Relaxed structures: Fm-3m AgBr(100) on I41/amd ZrSiO4(110)

5 cells of AgBr(100) on 3 of ZrSiO4(110), with [001] along [001]; the film is strained by +4.3% and −2.4% in the plane and −0.3% along its normal. The learned potential PET-MAD placed the film on the substrate, for up to three pairs of terminations. DFT then relaxed up to 6 Å on each side of the interface, with the rest of the substrate held and the rest of the film rigid, and the same atoms of each slab alone.

The interface (40 Ag, 40 Br, 96 O, 24 Si and 24 Zr atoms), relaxed in r2SCAN+rVV10:
224
Lattice="3.233 5.0422 0 -13.4123 5.0422 0 0 0 53.76" pbc="T T F"
O -1.353 1.093 6.627
O -6.497 3.938 6.613
O -0.949 3.938 6.613
O -9.217 6.136 6.627
O -3.668 6.136 6.627
O -8.813 8.98 6.613
Si -1.158 2.52 7.415
Si -9.021 7.562 7.415
Si -3.473 7.562 7.415
Zr -10.641 5.04 7.658
Zr -5.092 5.04 7.658
Zr 0.456 5.04 7.658
O -2.511 2.237 8.358
O -5.364 2.816 8.372
O 0.185 2.816 8.372
O -10.375 7.279 8.358
O -4.826 7.279 8.358
O -7.679 7.858 8.372
O -9.194 4.628 9.067
O -3.645 4.628 9.067
O 1.903 4.628 9.067
O -12.091 5.46 9.058
O -6.543 5.46 9.058
O -0.994 5.46 9.058
Si -0.001 0.001 9.914
Zr -3.932 2.522 9.887
Zr 1.616 2.522 9.887
Si -7.865 5.043 9.914
Si -2.317 5.043 9.914
Zr -6.248 7.564 9.887
O -0.136 1.362 10.774
O -7.724 3.679 10.77
O -2.176 3.679 10.77
O -8 6.404 10.774
O -2.451 6.404 10.774
O -10.04 8.722 10.77
O -2.912 1.364 11.367
O -4.95 3.677 11.369
O 0.598 3.677 11.369
O -10.776 6.407 11.367
O -5.228 6.407 11.367
O -7.266 8.719 11.369
Zr -6.706 2.521 12.235
Zr -1.158 2.521 12.235
Si -10.638 5.042 12.235
Si -5.09 5.042 12.235
Si 0.459 5.042 12.235
Zr -9.022 7.563 12.235
O -11.942 4.604 13.096
O -6.394 4.604 13.096
O -0.846 4.604 13.096
O -9.334 5.481 13.096
O -3.785 5.481 13.096
O 1.763 5.481 13.096
O -5.236 2.083 13.709
O 0.312 2.083 13.709
O -2.628 2.959 13.709
O -7.552 7.125 13.709
O -10.492 8.002 13.709
O -4.943 8.002 13.709
Zr 0 0 14.57
Si -3.932 2.521 14.57
Si 1.616 2.521 14.57
Zr -7.864 5.042 14.57
Zr -2.316 5.042 14.57
Si -6.247 7.563 14.57
O -9.626 3.889 15.431
O -4.078 3.889 15.431
O 1.471 3.889 15.431
O -11.65 6.195 15.431
O -6.102 6.195 15.431
O -0.553 6.195 15.431
O -1.012 1.153 16.044
O -6.852 3.889 16.044
O -1.304 3.889 16.044
O -8.876 6.195 16.044
O -3.327 6.195 16.044
O -9.168 8.932 16.044
Si -6.706 2.521 16.905
Si -1.158 2.521 16.905
Zr -10.638 5.042 16.905
Zr -5.09 5.042 16.905
Zr 0.459 5.042 16.905
Si -9.022 7.563 16.905
O -2.462 2.083 17.767
O -5.402 2.959 17.767
O 0.147 2.959 17.767
O -10.326 7.125 17.767
O -4.777 7.125 17.767
O -7.717 8.002 17.767
O -9.168 4.604 18.38
O -3.62 4.604 18.38
O 1.929 4.604 18.38
O -12.108 5.481 18.38
O -6.56 5.481 18.38
O -1.011 5.481 18.38
Si 0 0 19.241
Zr -3.932 2.521 19.241
Zr 1.616 2.521 19.241
Si -7.864 5.042 19.241
Si -2.316 5.042 19.241
Zr -6.247 7.563 19.241
O -0.146 1.358 20.119
O -7.722 3.676 20.099
O -2.164 3.679 20.112
O -8.008 6.407 20.102
O -2.452 6.416 20.095
O -10.037 8.708 20.086
O -2.91 1.363 20.736
O -4.933 3.682 20.724
O 0.617 3.668 20.745
O -10.793 6.404 20.704
O -5.245 6.413 20.717
O -7.251 8.721 20.709
Zr -6.712 2.53 21.569
Zr -1.153 2.518 21.604
Si -10.661 5.04 21.565
Si 0.471 5.04 21.592
Si -5.086 5.051 21.582
Zr -9.018 7.566 21.56
O -12 4.592 22.373
O -6.422 4.618 22.413
O -0.843 4.609 22.45
O -9.344 5.483 22.422
O -3.745 5.5 22.394
O 1.763 5.473 22.481
O -10.472 7.931 23.037
O 0.247 2.121 23.144
O -5.28 2.166 23.084
O -2.581 2.933 23.1
O -7.587 7.216 23.08
O -4.892 7.932 23.1
Zr -7.908 5.074 23.842
Zr -2.269 5.084 23.853
Zr -10.192 10.024 23.879
Si -3.955 2.623 23.969
Si -11.754 7.443 23.97
Si -6.236 7.539 23.993
O -3.974 4.104 24.649
O -11.723 5.957 24.625
O -6.278 6.081 24.733
O -9.414 3.913 24.807
O -0.716 6.273 24.81
O 1.704 3.76 24.862
Br -9.085 6.775 26.209
Br -1.705 4.008 26.529
Ag -4.581 5.375 26.606
Ag -10.93 4.5 26.694
Br -0.274 0.636 26.786
Ag -3.044 1.368 26.993
Ag 0.938 3.593 27.065
Br -5.501 2.872 27.212
Ag -7.444 4.878 27.156
Br -5.731 7.552 27.578
Ag -0.936 4.376 29.458
Br 1.409 2.894 29.635
Ag -9.646 6.548 29.559
Br -8.129 9.133 29.644
Br -2.614 1.721 29.73
Ag -0.22 0.431 29.753
Br -3.396 5.409 29.805
Ag -5.218 3.1 29.878
Br -7.321 5.243 29.904
Ag -4.972 7.685 30.11
Br -0.373 0.254 32.616
Ag -2.732 1.767 32.616
Ag 1.243 2.775 32.616
Br -5.091 3.28 32.616
Br -1.116 4.288 32.616
Ag -7.451 4.792 32.616
Ag -3.475 5.801 32.616
Br -9.81 6.305 32.616
Br -5.834 7.313 32.616
Ag -8.193 8.826 32.616
Ag -0.373 0.254 35.476
Br -2.732 1.767 35.476
Br 1.243 2.775 35.476
Ag -5.091 3.28 35.476
Ag -1.116 4.288 35.476
Br -7.451 4.792 35.476
Br -3.475 5.801 35.476
Ag -9.81 6.305 35.476
Ag -5.834 7.313 35.476
Br -8.193 8.826 35.476
Br -0.373 0.254 38.336
Ag -2.732 1.767 38.336
Ag 1.243 2.775 38.336
Br -5.091 3.28 38.336
Br -1.116 4.288 38.336
Ag -7.451 4.792 38.336
Ag -3.475 5.801 38.336
Br -9.81 6.305 38.336
Br -5.834 7.313 38.336
Ag -8.193 8.826 38.336
Ag -0.373 0.254 41.196
Br -2.732 1.767 41.196
Br 1.243 2.775 41.196
Ag -5.091 3.28 41.196
Ag -1.116 4.288 41.196
Br -7.451 4.792 41.196
Br -3.475 5.801 41.196
Ag -9.81 6.305 41.196
Ag -5.834 7.313 41.196
Br -8.193 8.826 41.196
Br -0.372 0.26 44.001
Br -5.091 3.285 44.001
Br -1.115 4.294 44.001
Br -9.809 6.311 44.001
Br -5.833 7.319 44.001
Ag -2.726 1.781 44.201
Ag 1.25 2.789 44.201
Ag -7.444 4.806 44.201
Ag -3.468 5.814 44.201
Ag -8.187 8.84 44.201
Ag -0.383 0.266 46.772
Ag -5.101 3.291 46.772
Ag -1.126 4.3 46.772
Ag -9.82 6.317 46.772
Ag -5.844 7.325 46.772
Br -2.746 1.775 47.049
Br 1.23 2.783 47.049
Br -7.464 4.8 47.049
Br -3.489 5.809 47.049
Br -8.207 8.834 47.049

The strained slab of Fm-3m AgBr(100) alone (40 Ag and 40 Br atoms), relaxed in r2SCAN+rVV10:
80
Lattice="3.233 5.0422 0 -13.4123 5.0422 0 0 0 33.6" pbc="T T F"
Br 0.006 0.822 6.689
Br -4.712 3.842 6.706
Br -0.742 4.847 6.711
Br -9.43 6.874 6.69
Br -5.453 7.88 6.694
Ag -2.213 2.555 7.088
Ag 1.779 3.592 7.112
Ag -10.891 4.603 7.111
Ag -6.917 5.613 7.117
Ag -2.95 6.605 7.103
Ag -0.296 0.28 9.515
Ag -5.012 3.304 9.525
Ag -1.038 4.317 9.528
Ag -9.727 6.34 9.518
Ag -5.762 7.335 9.519
Br -2.633 1.823 9.719
Br 1.337 2.823 9.717
Br -7.364 4.838 9.719
Br -3.385 5.857 9.721
Br -8.102 8.878 9.716
Br -0.253 0.353 12.522
Ag -2.612 1.866 12.522
Ag 1.364 2.874 12.522
Br -4.971 3.378 12.522
Br -0.996 4.387 12.522
Ag -7.33 4.891 12.522
Ag -3.355 5.899 12.522
Br -9.69 6.404 12.522
Br -5.714 7.412 12.522
Ag -8.073 8.925 12.522
Ag -0.253 0.353 15.382
Br -2.612 1.866 15.382
Br 1.364 2.874 15.382
Ag -4.971 3.378 15.382
Ag -0.996 4.387 15.382
Br -7.33 4.891 15.382
Br -3.355 5.899 15.382
Ag -9.69 6.404 15.382
Ag -5.714 7.412 15.382
Br -8.073 8.925 15.382
Br -0.253 0.353 18.242
Ag -2.612 1.866 18.242
Ag 1.364 2.874 18.242
Br -4.971 3.378 18.242
Br -0.996 4.387 18.242
Ag -7.33 4.891 18.242
Ag -3.355 5.899 18.242
Br -9.69 6.404 18.242
Br -5.714 7.412 18.242
Ag -8.073 8.925 18.242
Ag -0.253 0.353 21.103
Br -2.612 1.866 21.103
Br 1.364 2.874 21.103
Ag -4.971 3.378 21.103
Ag -0.996 4.387 21.103
Br -7.33 4.891 21.103
Br -3.355 5.899 21.103
Ag -9.69 6.404 21.103
Ag -5.714 7.412 21.103
Br -8.073 8.925 21.103
Br -0.252 0.359 23.908
Br -4.971 3.384 23.908
Br -0.995 4.392 23.908
Br -9.689 6.409 23.908
Br -5.713 7.418 23.908
Ag -2.606 1.879 24.108
Ag 1.37 2.888 24.108
Ag -7.324 4.905 24.108
Ag -3.348 5.913 24.108
Ag -8.067 8.938 24.108
Ag -0.263 0.365 26.679
Ag -4.981 3.39 26.679
Ag -1.006 4.399 26.679
Ag -9.7 6.415 26.679
Ag -5.724 7.424 26.679
Br -2.626 1.874 26.956
Br 1.35 2.882 26.956
Br -7.344 4.899 26.956
Br -3.368 5.907 26.956
Br -8.087 8.933 26.956
